Relaxed point defects in GeO2 (Pbcn)

Each is one defect in a periodic cell, named by the atoms that it adds and removes. Nearby atoms may have rearranged, and its site needn't be the most stable one. Unless it was free, the lattice is the bulk crystal's, which may come from another functional.

O in place of one Ge atom (Ge31O65, charge +2, atomic moments summing to 1.7 μB), loosely relaxed in r2SCAN:
96
Lattice="8.6206 -5.3256 0 8.6206 5.3256 0 0 -5.3256 9.5416" pbc="T T T"
O 11.73 -3.237 0.396
O 16.307 -0.682 0.445
O 3.276 -0.593 0.351
O 7.618 -0.597 0.382
O 11.984 -0.562 0.356
O 7.454 2.021 0.382
O 11.814 2.062 0.367
O 7.711 -3.158 0.498
Ge 10.8 -1.713 1.115
O 8.603 -3.911 1.221
Ge 2.146 -1.866 1.185
Ge 15.093 -1.862 1.198
Ge 8.62 0.834 1.191
Ge 4.271 0.869 1.184
Ge 12.97 0.864 1.199
Ge 6.44 -1.713 1.265
O 9.527 -3.158 1.902
O 0.938 -0.681 1.936
O 5.511 -3.238 1.986
O 5.248 -0.566 2.018
O 9.623 -0.597 2
O 13.942 -0.609 2.018
O 9.788 2.02 2
O 5.43 2.06 2.015
O 11.828 -4.74 2.729
O 11.7 -2.099 2.718
O 7.404 -4.848 2.836
O 3.165 -2.079 2.756
O 7.45 -2.054 2.806
O 16.074 -2.115 2.772
O 7.602 0.573 2.763
O 11.942 0.582 2.751
Ge 8.616 -6.209 3.524
Ge 6.41 -3.47 3.628
Ge 10.805 -3.515 3.64
Ge 12.913 -0.857 3.579
Ge 4.267 -0.842 3.593
Ge 8.623 -0.826 3.598
Ge 6.456 1.798 3.586
Ge 10.778 1.803 3.576
O 9.557 -4.705 4.294
O 5.291 -4.732 4.398
O 1.152 -2.072 4.369
O 9.765 -2.088 4.373
O 14.071 -2.076 4.386
O 5.441 -2.047 4.408
O 5.273 0.596 4.372
O 9.628 0.587 4.397
O 7.636 -5.948 5.14
O 11.896 -5.905 5.149
O 3.159 -3.261 5.141
O 11.917 -0.611 5.144
O 7.462 -3.253 5.161
O 11.789 -3.26 5.162
O 16.08 -3.284 5.168
O 7.611 -0.589 5.173
Ge 6.476 -7.146 5.947
Ge 10.763 -7.15 5.94
Ge 8.609 -4.494 5.943
Ge 4.313 -4.487 5.959
Ge 12.933 -4.495 5.961
Ge 6.481 -1.825 5.982
Ge 10.769 -1.82 5.975
Ge 8.637 0.83 5.98
O 5.329 -5.936 6.776
O 9.629 -5.917 6.751
O 1.162 -3.255 6.762
O 5.465 -3.261 6.78
O 9.786 -3.284 6.757
O 14.078 -3.262 6.761
O 5.352 -0.577 6.777
O 9.606 -0.627 6.777
O 11.803 -7.372 7.515
O 3.335 -4.731 7.518
O 7.615 -4.739 7.525
O 11.972 -4.73 7.549
O 11.794 -2.076 7.536
O 7.477 -7.413 7.552
O 16.322 -4.698 7.643
O 7.471 -2.072 7.554
Ge 4.328 -6.18 8.339
Ge 8.62 -6.152 8.327
Ge 12.977 -6.167 8.331
Ge 2.219 -3.471 8.291
Ge 6.465 -3.523 8.348
Ge 10.789 -3.529 8.337
Ge 15.058 -3.513 8.286
Ge 8.635 -0.89 8.397
O 9.788 -7.386 9.119
O 1.214 -4.839 9.088
O 5.537 -7.422 9.204
O 9.639 -4.753 9.16
O 5.296 -4.743 9.172
O 14.036 -4.74 9.195
O 5.457 -2.079 9.165
O 9.789 -2.119 9.152

O in place of one Ge atom (Ge31O65, charge -2), loosely relaxed in r2SCAN:
96
Lattice="8.6206 -5.3256 0 8.6206 5.3256 0 0 -5.3256 9.5416" pbc="T T T"
O 7.383 -3.121 0.206
O 11.746 -3.274 0.404
O 3.316 -0.603 0.386
O 7.603 -0.567 0.36
O 11.917 -0.618 0.394
O 16.153 -0.63 0.39
O 7.463 2.03 0.379
O 11.773 2.045 0.387
Ge 6.461 -1.853 1.112
Ge 2.149 -1.824 1.202
Ge 10.755 -1.846 1.177
Ge 15.112 -1.814 1.161
Ge 4.306 0.829 1.182
Ge 8.621 0.827 1.182
Ge 12.938 0.826 1.184
O 8.436 -4.037 1.765
O 5.48 -3.288 1.995
O 5.324 -0.616 1.988
O 9.612 -0.629 1.999
O 13.943 -0.603 2.014
O 9.786 2.003 2.015
O 5.462 2.059 1.995
O 1.126 -0.7 2.082
O 9.759 -3.257 2.159
O 11.96 -4.735 2.783
O 7.734 -4.638 2.833
O 3.223 -2.13 2.774
O 11.762 -2.093 2.763
O 16.085 -2.066 2.767
O 7.423 -2.022 2.773
O 7.624 0.594 2.763
O 11.927 0.568 2.762
Ge 8.729 -6.23 3.506
Ge 10.813 -3.544 3.638
Ge 6.433 -3.427 3.595
Ge 4.316 -0.854 3.565
Ge 8.619 -0.853 3.578
Ge 12.926 -0.853 3.562
Ge 6.471 1.816 3.559
Ge 10.789 1.8 3.58
O 9.657 -4.758 4.414
O 5.328 -4.722 4.37
O 1.174 -2.12 4.419
O 5.453 -2.054 4.427
O 9.773 -2.069 4.412
O 14.074 -2.072 4.372
O 5.317 0.59 4.389
O 9.627 0.576 4.393
O 7.636 -5.923 5.071
O 16.087 -3.273 5.133
O 7.604 -0.598 5.141
O 11.932 -0.609 5.137
O 11.928 -5.939 5.151
O 3.174 -3.282 5.154
O 7.475 -3.254 5.155
O 11.794 -3.258 5.175
Ge 6.479 -7.134 5.92
Ge 8.621 -4.51 5.948
Ge 10.784 -7.173 5.982
Ge 4.329 -4.491 5.953
Ge 12.931 -4.501 5.969
Ge 6.495 -1.813 6.005
Ge 10.739 -1.799 5.983
Ge 8.615 0.818 5.98
O 5.315 -5.922 6.741
O 14.067 -3.257 6.743
O 9.618 -5.943 6.771
O 1.144 -3.266 6.759
O 5.473 -3.262 6.765
O 9.767 -3.281 6.766
O 5.299 -0.608 6.781
O 9.59 -0.609 6.778
O 7.455 -7.357 7.465
O 11.767 -7.414 7.548
O 3.321 -4.724 7.504
O 7.613 -4.731 7.516
O 11.905 -4.738 7.53
O 16.204 -4.721 7.513
O 11.756 -2.062 7.525
O 7.475 -2.05 7.561
Ge 8.6 -6.189 8.344
Ge 4.276 -6.143 8.328
Ge 6.476 -3.491 8.345
Ge 15.053 -3.495 8.318
Ge 12.912 -6.187 8.356
Ge 2.092 -3.569 8.365
Ge 10.755 -3.496 8.353
Ge 8.612 -0.726 8.509
O 5.367 -7.361 9.105
O 1.075 -4.763 9.127
O 5.302 -4.714 9.143
O 13.888 -4.736 9.137
O 9.765 -7.389 9.16
O 9.624 -4.745 9.151
O 5.411 -2.105 9.158
O 9.769 -2.091 9.178

O in place of one Ge atom (Ge31O65, charge -4), loosely relaxed in r2SCAN:
96
Lattice="8.6206 -5.3256 0 8.6206 5.3256 0 0 -5.3256 9.5416" pbc="T T T"
O 7.422 -3.125 0.296
O 16.156 -0.665 0.317
O 11.815 -3.256 0.354
O 3.33 -0.601 0.372
O 7.623 -0.555 0.355
O 11.917 -0.606 0.378
O 7.475 2.03 0.36
O 11.771 2.064 0.366
Ge 6.474 -1.836 1.122
Ge 10.766 -1.873 1.222
Ge 2.133 -1.786 1.187
Ge 15.137 -1.8 1.169
Ge 4.317 0.849 1.17
Ge 8.632 0.843 1.181
Ge 12.94 0.852 1.174
O 5.314 -3.145 1.99
O 1.065 -0.646 2.012
O 5.335 -0.571 1.975
O 9.642 -0.566 1.995
O 13.926 -0.598 1.974
O 9.806 2.032 1.998
O 5.474 2.069 1.985
O 7.458 -4.314 2.144
O 9.842 -3.173 2.053
O 7.538 3.133 2.713
O 11.974 -4.724 2.764
O 3.167 -2.061 2.779
O 11.856 -2.03 2.793
O 7.412 -1.941 2.768
O 7.636 0.598 2.757
O 11.93 0.597 2.752
O 7.315 -5.222 3.332
Ge 8.761 -6.241 3.491
Ge 6.496 -3.473 3.48
Ge 10.766 -3.498 3.524
Ge 4.335 -0.84 3.55
Ge 8.638 -0.838 3.551
Ge 12.975 -0.818 3.571
Ge 6.491 1.824 3.551
Ge 10.808 1.814 3.566
O 5.262 -4.67 4.379
O 9.649 -4.738 4.376
O 1.184 -2.116 4.412
O 5.466 -2.058 4.388
O 9.772 -2.048 4.396
O 14.136 -2.044 4.38
O 5.331 0.605 4.382
O 9.643 0.595 4.383
O 11.941 -5.93 5.141
O 7.478 -3.27 5.113
O 11.787 -3.263 5.135
O 16.094 -3.303 5.145
O 7.624 -0.599 5.131
O 11.939 -0.604 5.147
O 3.169 -3.263 5.155
O 7.75 -6.058 5.288
Ge 8.62 -4.524 5.924
Ge 10.76 -1.821 5.949
Ge 6.497 -7.164 5.972
Ge 10.798 -7.158 5.982
Ge 4.323 -4.483 5.951
Ge 12.938 -4.484 5.955
Ge 6.497 -1.832 5.953
Ge 8.633 0.815 5.969
O 5.323 -5.925 6.748
O 9.777 -3.282 6.75
O 9.693 -5.91 6.805
O 1.155 -3.258 6.754
O 5.483 -3.266 6.754
O 14.092 -3.264 6.768
O 5.312 -0.609 6.763
O 9.611 -0.616 6.756
O 7.48 -7.382 7.528
O 11.8 -7.413 7.53
O 3.329 -4.718 7.503
O 7.636 -4.722 7.522
O 11.933 -4.722 7.525
O 16.226 -4.72 7.512
O 7.487 -2.059 7.512
O 11.77 -2.06 7.509
Ge 8.633 -6.178 8.348
Ge 4.294 -6.142 8.321
Ge 6.493 -3.479 8.33
Ge 10.768 -3.492 8.341
Ge 12.93 -6.183 8.355
Ge 2.101 -3.549 8.377
Ge 15.116 -3.498 8.38
Ge 8.633 -0.733 8.474
O 5.398 -7.351 9.099
O 9.805 -7.365 9.14
O 1.093 -4.77 9.099
O 5.324 -4.713 9.129
O 9.637 -4.724 9.146
O 13.906 -4.722 9.136
O 5.435 -2.098 9.143
O 9.779 -2.085 9.151

O in place of one Ge atom (Ge31O65, charge +1, atomic moments summing to 0.9 μB), loosely relaxed in r2SCAN:
96
Lattice="8.6206 -5.3256 0 8.6206 5.3256 0 0 -5.3256 9.5416" pbc="T T T"
O 11.961 -0.568 0.349
O 11.728 -3.253 0.393
O 16.281 -0.691 0.448
O 3.34 -0.632 0.377
O 7.614 -0.598 0.389
O 7.452 2.024 0.391
O 11.815 2.049 0.366
O 7.707 -3.173 0.485
Ge 10.796 -1.737 1.113
O 8.62 -3.945 1.193
Ge 2.167 -1.862 1.174
Ge 15.074 -1.862 1.208
Ge 4.271 0.85 1.183
Ge 8.621 0.838 1.191
Ge 12.971 0.85 1.198
Ge 6.447 -1.736 1.27
O 9.536 -3.173 1.899
O 0.96 -0.691 1.933
O 5.513 -3.252 1.99
O 5.282 -0.567 2.034
O 9.629 -0.598 1.993
O 13.903 -0.631 2.006
O 5.426 2.049 2.016
O 9.791 2.024 1.992
O 11.842 -4.744 2.739
O 11.696 -2.104 2.725
O 3.17 -2.08 2.758
O 16.072 -2.103 2.769
O 7.456 -2.044 2.807
O 7.612 0.584 2.768
O 11.935 0.59 2.755
O 7.476 -4.8 2.86
Ge 8.598 -6.158 3.508
Ge 6.45 -3.498 3.618
Ge 10.807 -3.521 3.64
Ge 4.287 -0.856 3.596
Ge 8.63 -0.83 3.589
Ge 12.912 -0.845 3.579
Ge 6.457 1.804 3.582
Ge 10.767 1.819 3.573
O 9.606 -4.718 4.338
O 5.29 -4.729 4.401
O 1.144 -2.057 4.361
O 5.456 -2.061 4.41
O 9.77 -2.084 4.382
O 14.069 -2.07 4.381
O 5.282 0.595 4.379
O 9.625 0.589 4.392
O 7.627 -5.931 5.141
O 3.152 -3.261 5.143
O 11.917 -0.61 5.147
O 11.911 -5.917 5.152
O 7.474 -3.253 5.174
O 11.793 -3.257 5.165
O 16.074 -3.276 5.161
O 7.619 -0.592 5.166
Ge 10.755 -7.152 5.939
Ge 6.472 -7.14 5.943
Ge 4.311 -4.479 5.963
Ge 8.619 -4.492 5.951
Ge 12.931 -4.498 5.962
Ge 6.486 -1.826 5.985
Ge 10.77 -1.816 5.98
Ge 8.623 0.834 5.971
O 1.147 -3.254 6.75
O 5.326 -5.936 6.778
O 9.623 -5.918 6.758
O 5.47 -3.261 6.782
O 9.789 -3.276 6.762
O 14.07 -3.256 6.758
O 5.331 -0.591 6.773
O 9.615 -0.606 6.781
O 7.473 -7.41 7.541
O 11.785 -7.388 7.514
O 3.332 -4.73 7.523
O 7.618 -4.737 7.531
O 11.96 -4.732 7.544
O 11.795 -2.071 7.542
O 16.256 -4.718 7.584
O 7.478 -2.057 7.562
Ge 4.331 -6.173 8.346
Ge 8.613 -6.155 8.335
Ge 12.954 -6.184 8.327
Ge 2.17 -3.501 8.307
Ge 10.785 -3.521 8.342
Ge 15.056 -3.52 8.283
Ge 6.477 -3.507 8.351
Ge 8.644 -0.831 8.414
O 9.787 -7.369 9.117
O 1.143 -4.799 9.06
O 5.547 -7.43 9.2
O 5.308 -4.736 9.169
O 9.629 -4.741 9.155
O 14.021 -4.744 9.184
O 5.451 -2.081 9.165
O 9.791 -2.103 9.153

O in place of one Ge atom (Ge31O65, charge -1, atomic moments summing to 0.9 μB), loosely relaxed in r2SCAN:
96
Lattice="8.6206 -5.3256 0 8.6206 5.3256 0 0 -5.3256 9.5416" pbc="T T T"
O 7.42 -3.106 0.271
O 11.719 -3.274 0.418
O 3.321 -0.606 0.386
O 7.599 -0.563 0.361
O 11.933 -0.597 0.376
O 16.165 -0.625 0.393
O 7.46 2.037 0.38
O 11.783 2.047 0.382
Ge 6.449 -1.814 1.143
Ge 10.779 -1.796 1.137
Ge 2.162 -1.837 1.188
Ge 15.109 -1.811 1.16
Ge 4.3 0.841 1.183
Ge 8.617 0.835 1.181
Ge 12.946 0.833 1.185
O 8.595 -4.2 1.704
O 5.478 -3.275 1.995
O 5.311 -0.596 2.003
O 9.607 -0.639 1.991
O 13.933 -0.607 2.013
O 9.788 2.009 2.013
O 5.453 2.067 1.998
O 1.114 -0.716 2.096
O 9.622 -3.269 2.155
O 11.716 -2.102 2.744
O 11.927 -4.727 2.773
O 7.732 -4.646 2.776
O 3.211 -2.12 2.772
O 16.081 -2.063 2.769
O 7.433 -2.034 2.765
O 7.622 0.595 2.762
O 11.924 0.564 2.755
Ge 8.707 -6.248 3.543
Ge 10.8 -3.544 3.646
Ge 6.422 -3.417 3.592
Ge 12.918 -0.859 3.56
Ge 4.3 -0.845 3.575
Ge 8.617 -0.846 3.58
Ge 6.463 1.817 3.56
Ge 10.79 1.796 3.582
O 9.642 -4.761 4.406
O 5.331 -4.722 4.36
O 1.174 -2.122 4.42
O 9.768 -2.075 4.404
O 14.067 -2.074 4.375
O 5.451 -2.044 4.421
O 5.305 0.597 4.385
O 9.626 0.575 4.392
O 7.625 -5.925 5.081
O 7.474 -3.258 5.14
O 16.085 -3.272 5.136
O 7.604 -0.596 5.141
O 11.932 -0.608 5.133
O 11.921 -5.931 5.154
O 3.176 -3.28 5.152
O 11.79 -3.254 5.171
Ge 6.47 -7.148 5.935
Ge 10.788 -7.171 5.986
Ge 4.332 -4.491 5.951
Ge 8.618 -4.504 5.951
Ge 12.935 -4.491 5.971
Ge 6.494 -1.814 6
Ge 10.743 -1.799 5.983
Ge 8.616 0.821 5.98
O 5.319 -5.924 6.747
O 9.615 -5.941 6.767
O 1.146 -3.266 6.76
O 5.476 -3.261 6.762
O 9.769 -3.279 6.764
O 14.075 -3.258 6.76
O 5.306 -0.603 6.775
O 9.593 -0.609 6.778
O 7.458 -7.368 7.495
O 3.325 -4.728 7.506
O 7.612 -4.73 7.517
O 11.914 -4.736 7.53
O 16.215 -4.718 7.527
O 11.765 -2.063 7.527
O 11.771 -7.413 7.551
O 7.476 -2.05 7.557
Ge 8.605 -6.175 8.342
Ge 12.927 -6.182 8.342
Ge 4.287 -6.148 8.331
Ge 6.474 -3.49 8.344
Ge 10.761 -3.499 8.348
Ge 15.074 -3.505 8.339
Ge 2.098 -3.571 8.356
Ge 8.617 -0.741 8.496
O 5.4 -7.369 9.127
O 1.072 -4.761 9.136
O 5.299 -4.712 9.148
O 13.909 -4.731 9.145
O 9.766 -7.385 9.154
O 9.626 -4.742 9.154
O 5.411 -2.102 9.158
O 9.772 -2.092 9.176

O in place of one Ge atom (Ge31O65, charge -3, atomic moments summing to 0.9 μB), loosely relaxed in r2SCAN:
96
Lattice="8.6206 -5.3256 0 8.6206 5.3256 0 0 -5.3256 9.5416" pbc="T T T"
O 7.441 -3.075 0.159
O 16.126 -0.668 0.338
O 11.809 -3.266 0.365
O 3.318 -0.607 0.385
O 7.617 -0.564 0.365
O 11.92 -0.615 0.394
O 7.469 2.023 0.377
O 11.773 2.051 0.391
Ge 6.494 -1.873 1.117
Ge 10.769 -1.874 1.221
Ge 2.137 -1.806 1.206
Ge 15.107 -1.827 1.165
Ge 4.314 0.827 1.174
Ge 8.631 0.828 1.186
Ge 12.938 0.825 1.182
O 8.014 -4.249 1.805
O 5.485 -3.285 1.993
O 5.337 -0.625 1.983
O 9.628 -0.586 2.007
O 13.945 -0.602 2.001
O 5.476 2.049 1.993
O 9.787 2.022 2.016
O 9.865 -3.175 2.076
O 1.098 -0.681 2.073
O 11.976 -4.733 2.772
O 3.216 -2.113 2.774
O 16.099 -2.096 2.761
O 7.429 -2.041 2.786
O 11.854 -2.042 2.792
O 7.623 0.587 2.765
O 11.945 0.597 2.77
O 7.498 -4.825 2.961
Ge 8.718 -6.216 3.515
Ge 10.784 -3.499 3.55
Ge 6.419 -3.438 3.615
Ge 8.628 -0.857 3.564
Ge 4.319 -0.84 3.556
Ge 12.95 -0.832 3.579
Ge 6.48 1.815 3.563
Ge 10.792 1.81 3.579
O 5.304 -4.715 4.408
O 9.632 -4.728 4.381
O 1.176 -2.107 4.418
O 9.771 -2.051 4.41
O 14.099 -2.061 4.382
O 5.448 -2.048 4.43
O 5.323 0.595 4.391
O 9.631 0.588 4.391
O 7.654 -5.942 5.119
O 11.927 -5.932 5.145
O 11.774 -3.264 5.148
O 16.095 -3.279 5.137
O 7.609 -0.597 5.136
O 3.171 -3.274 5.158
O 7.471 -3.251 5.166
O 11.932 -0.603 5.154
Ge 6.484 -7.134 5.93
Ge 8.629 -4.507 5.944
Ge 10.788 -7.168 5.984
Ge 4.311 -4.49 5.975
Ge 12.918 -4.489 5.959
Ge 6.497 -1.806 6.006
Ge 10.749 -1.813 5.968
Ge 8.626 0.817 5.975
O 14.069 -3.256 6.742
O 5.314 -5.924 6.753
O 9.635 -5.932 6.772
O 1.15 -3.265 6.763
O 5.473 -3.264 6.768
O 9.771 -3.279 6.767
O 5.299 -0.601 6.777
O 9.598 -0.615 6.771
O 7.464 -7.352 7.46
O 11.785 -7.412 7.534
O 3.318 -4.726 7.52
O 7.623 -4.731 7.518
O 11.91 -4.731 7.531
O 16.208 -4.722 7.504
O 7.482 -2.055 7.55
O 11.762 -2.066 7.523
Ge 4.284 -6.152 8.334
Ge 8.615 -6.194 8.35
Ge 6.484 -3.493 8.341
Ge 15.066 -3.491 8.318
Ge 12.915 -6.188 8.358
Ge 2.092 -3.557 8.387
Ge 10.76 -3.492 8.357
Ge 8.621 -0.726 8.494
O 5.375 -7.37 9.111
O 9.807 -7.362 9.143
O 1.073 -4.765 9.124
O 5.321 -4.728 9.139
O 9.628 -4.733 9.149
O 13.895 -4.727 9.135
O 5.416 -2.111 9.149
O 9.773 -2.085 9.175

O in place of one Ge atom (Ge31O65, charge +3, atomic moments summing to 0.9 μB), loosely relaxed in r2SCAN:
96
Lattice="8.6206 -5.3256 0 8.6206 5.3256 0 0 -5.3256 9.5416" pbc="T T T"
O 3.233 -0.574 0.344
O 11.697 -3.242 0.413
O 7.619 -0.602 0.381
O 12.021 -0.561 0.368
O 7.449 2.008 0.377
O 11.823 2.065 0.363
O 7.772 -3.179 0.502
O 16.318 -0.698 0.46
Ge 10.818 -1.678 1.114
O 8.622 -3.917 1.19
Ge 2.145 -1.884 1.186
Ge 15.098 -1.883 1.196
Ge 8.621 0.832 1.191
Ge 4.262 0.878 1.188
Ge 12.98 0.879 1.193
Ge 6.425 -1.678 1.268
O 9.473 -3.18 1.88
O 0.927 -0.697 1.924
O 5.545 -3.24 1.969
O 5.223 -0.56 2.015
O 9.624 -0.601 2.001
O 14.012 -0.572 2.04
O 9.792 2.008 2.006
O 5.419 2.066 2.019
O 11.813 -4.74 2.727
O 11.705 -2.094 2.713
O 11.957 0.581 2.744
O 3.17 -2.088 2.753
O 7.456 -2.054 2.793
O 16.079 -2.134 2.768
O 7.595 0.562 2.761
O 7.444 -4.806 2.867
Ge 8.613 -6.244 3.526
Ge 6.392 -3.468 3.638
Ge 4.252 -0.84 3.595
Ge 8.623 -0.821 3.603
Ge 12.923 -0.849 3.588
Ge 6.453 1.793 3.59
Ge 10.786 1.793 3.582
Ge 10.822 -3.511 3.654
O 9.523 -4.691 4.258
O 5.285 -4.729 4.408
O 1.156 -2.079 4.367
O 9.767 -2.093 4.366
O 14.07 -2.076 4.383
O 5.443 -2.037 4.4
O 5.265 0.594 4.37
O 9.629 0.582 4.4
O 7.639 -5.951 5.141
O 11.884 -5.898 5.149
O 3.161 -3.257 5.145
O 11.912 -0.611 5.144
O 7.459 -3.25 5.157
O 11.79 -3.258 5.17
O 16.078 -3.287 5.173
O 7.613 -0.59 5.177
Ge 10.761 -7.151 5.939
Ge 6.472 -7.142 5.943
Ge 8.602 -4.492 5.939
Ge 4.311 -4.488 5.962
Ge 12.931 -4.497 5.961
Ge 6.481 -1.825 5.985
Ge 10.77 -1.816 5.979
Ge 8.639 0.832 5.984
O 9.629 -5.916 6.746
O 5.33 -5.937 6.78
O 1.161 -3.251 6.768
O 5.46 -3.257 6.78
O 9.784 -3.287 6.75
O 14.072 -3.257 6.753
O 5.357 -0.572 6.774
O 9.603 -0.626 6.784
O 11.8 -7.362 7.523
O 3.336 -4.73 7.516
O 7.613 -4.744 7.523
O 11.793 -2.077 7.539
O 7.475 -7.418 7.556
O 11.978 -4.732 7.553
O 7.465 -2.08 7.557
O 16.338 -4.692 7.664
Ge 4.319 -6.177 8.337
Ge 12.992 -6.165 8.329
Ge 8.619 -6.147 8.32
Ge 2.23 -3.468 8.285
Ge 6.457 -3.533 8.342
Ge 10.788 -3.533 8.333
Ge 15.041 -3.51 8.267
Ge 8.628 -0.919 8.399
O 9.787 -7.379 9.129
O 1.172 -4.804 9.056
O 5.538 -7.421 9.21
O 9.648 -4.763 9.162
O 5.285 -4.745 9.179
O 14.05 -4.739 9.196
O 5.452 -2.088 9.171
O 9.785 -2.133 9.155

Ge in place of one O atom (Ge33O63, charge +2), loosely relaxed in r2SCAN:
96
Lattice="8.6206 -5.3256 0 8.6206 5.3256 0 0 -5.3256 9.5416" pbc="T T T"
O 7.36 -3.122 0.212
O 11.988 -0.537 0.315
O 11.817 2.037 0.347
O 3.337 -0.615 0.424
O 7.623 -0.577 0.369
O 16.177 -0.645 0.369
O 7.469 2.059 0.38
O 11.663 -3.356 0.512
Ge 6.444 -1.773 1.144
Ge 2.234 -1.934 1.197
Ge 15.055 -1.894 1.201
Ge 10.893 -1.614 1.168
Ge 4.435 0.78 1.219
Ge 8.626 0.848 1.186
Ge 12.973 0.854 1.181
Ge 7.848 -4.431 1.264
Ge 10.055 -4.286 1.456
O 5.556 -3.304 1.972
O 5.381 -0.624 2.037
O 9.621 -0.638 2.001
O 13.936 -0.619 1.971
O 5.482 2.044 2.035
O 9.814 2.015 2.01
O 1.141 -0.703 2.059
O 7.546 -2.155 2.711
O 11.811 -2.025 2.729
O 11.949 0.582 2.737
O 3.246 -2.144 2.772
O 16.134 -2.095 2.751
O 3.4 0.543 2.763
O 7.633 0.572 2.761
O 7.408 -4.857 2.94
Ge 8.638 -6.215 3.624
Ge 10.802 -3.461 3.59
Ge 4.325 -0.87 3.597
Ge 8.615 -0.849 3.588
Ge 12.961 -0.816 3.585
Ge 6.504 1.81 3.607
Ge 10.803 1.793 3.6
Ge 6.433 -3.462 3.665
O 5.291 -4.7 4.41
O 9.604 -4.74 4.383
O 1.182 -2.084 4.391
O 9.776 -2.056 4.378
O 5.496 -2.04 4.408
O 14.112 -2.044 4.365
O 5.33 0.597 4.387
O 9.632 0.59 4.391
O 11.935 -5.923 5.149
O 11.789 -3.241 5.126
O 11.933 -0.589 5.144
O 7.641 -5.928 5.179
O 3.171 -3.253 5.17
O 16.105 -3.252 5.161
O 7.488 -3.239 5.18
O 7.624 -0.589 5.152
Ge 6.462 -7.104 5.943
Ge 12.924 -4.478 5.927
Ge 10.785 -7.134 5.958
Ge 4.322 -4.472 5.973
Ge 8.633 -4.483 5.969
Ge 6.509 -1.804 5.998
Ge 10.783 -1.8 5.956
Ge 8.629 0.848 5.967
O 14.052 -3.226 6.708
O 5.314 -5.898 6.773
O 9.649 -5.918 6.795
O 9.783 -3.254 6.76
O 1.149 -3.228 6.77
O 5.479 -3.235 6.78
O 5.349 -0.571 6.755
O 9.633 -0.585 6.767
O 7.454 -7.363 7.509
O 3.335 -4.697 7.535
O 7.636 -4.716 7.541
O 11.956 -4.715 7.512
O 11.766 -2.05 7.527
O 11.79 -7.371 7.555
O 16.278 -4.694 7.567
O 7.485 -2.035 7.576
Ge 15.012 -3.46 8.234
Ge 8.621 -6.165 8.344
Ge 4.283 -6.149 8.331
Ge 12.993 -6.148 8.3
Ge 2.174 -3.475 8.28
Ge 6.484 -3.499 8.336
Ge 10.778 -3.511 8.318
Ge 8.679 -0.826 8.36
O 5.402 -7.356 9.128
O 1.192 -4.782 9.114
O 13.974 -4.716 9.135
O 9.794 -7.412 9.241
O 5.319 -4.717 9.16
O 9.65 -4.745 9.169
O 5.415 -2.103 9.172
O 9.786 -2.084 9.185

Ge in place of one O atom (Ge33O63, charge +4), loosely relaxed in r2SCAN:
96
Lattice="8.6206 -5.3256 0 8.6206 5.3256 0 0 -5.3256 9.5416" pbc="T T T"
O 11.982 -0.489 0.289
O 7.381 -3.296 0.387
O 16.222 -0.683 0.351
O 3.311 -0.595 0.4
O 7.432 2.022 0.373
O 11.798 2.058 0.377
O 11.704 -3.286 0.456
O 7.688 -0.803 0.473
Ge 8.605 -4.746 1.197
Ge 2.186 -1.859 1.185
Ge 15.06 -1.87 1.204
Ge 6.178 -1.792 1.156
Ge 11.202 -1.706 1.218
Ge 4.307 0.826 1.211
Ge 8.616 0.918 1.181
Ge 12.976 0.867 1.181
Ge 8.775 -2.387 1.272
O 5.455 -3.253 2.038
O 9.681 -0.818 1.968
O 1.03 -0.658 2.048
O 13.908 -0.626 1.99
O 5.458 2.038 2.021
O 9.81 2.016 2.014
O 5.286 -0.558 2.067
O 7.542 -2.072 2.691
O 11.919 0.543 2.736
O 7.673 0.55 2.748
O 7.598 -4.787 2.776
O 11.868 -4.73 2.764
O 3.183 -2.087 2.768
O 11.837 -2.136 2.826
O 16.105 -2.109 2.753
Ge 8.621 -6.231 3.622
Ge 6.475 -3.551 3.603
Ge 4.286 -0.865 3.634
Ge 12.984 -0.816 3.625
Ge 6.48 1.808 3.593
Ge 10.818 1.817 3.595
Ge 10.893 -3.557 3.749
Ge 8.654 -0.788 3.687
O 5.527 -2.058 4.348
O 5.319 -4.721 4.4
O 9.624 -4.713 4.362
O 1.177 -2.082 4.408
O 9.805 -2.093 4.363
O 14.108 -2.06 4.389
O 5.3 0.599 4.378
O 9.657 0.6 4.411
O 7.495 -3.249 5.128
O 7.632 -5.913 5.163
O 11.927 -5.911 5.175
O 16.104 -3.254 5.151
O 3.185 -3.248 5.165
O 11.839 -3.228 5.224
O 7.619 -0.585 5.168
O 11.932 -0.586 5.156
Ge 10.791 -7.151 5.985
Ge 6.465 -7.126 5.962
Ge 4.312 -4.477 5.977
Ge 8.63 -4.462 5.956
Ge 12.973 -4.484 5.979
Ge 6.482 -1.84 5.952
Ge 10.792 -1.793 5.995
Ge 8.623 0.875 5.99
O 5.352 -0.597 6.746
O 5.31 -5.908 6.781
O 9.646 -5.898 6.766
O 9.781 -3.255 6.772
O 1.15 -3.24 6.803
O 5.455 -3.25 6.766
O 14.094 -3.242 6.758
O 9.628 -0.589 6.764
O 7.47 -7.383 7.546
O 7.605 -4.721 7.534
O 11.962 -4.725 7.535
O 16.252 -4.733 7.544
O 7.458 -2.087 7.53
O 11.755 -7.379 7.593
O 3.307 -4.711 7.555
O 11.769 -2.056 7.551
Ge 13.003 -6.158 8.286
Ge 4.274 -6.147 8.33
Ge 8.608 -6.115 8.272
Ge 2.144 -3.533 8.343
Ge 6.432 -3.509 8.333
Ge 10.792 -3.514 8.341
Ge 15.078 -3.514 8.287
Ge 8.63 -0.894 8.305
O 5.397 -7.404 9.112
O 9.76 -7.372 9.215
O 0.999 -4.767 9.157
O 5.325 -4.757 9.191
O 9.605 -4.757 9.185
O 13.987 -4.726 9.154
O 5.422 -2.095 9.174
O 9.768 -2.1 9.173
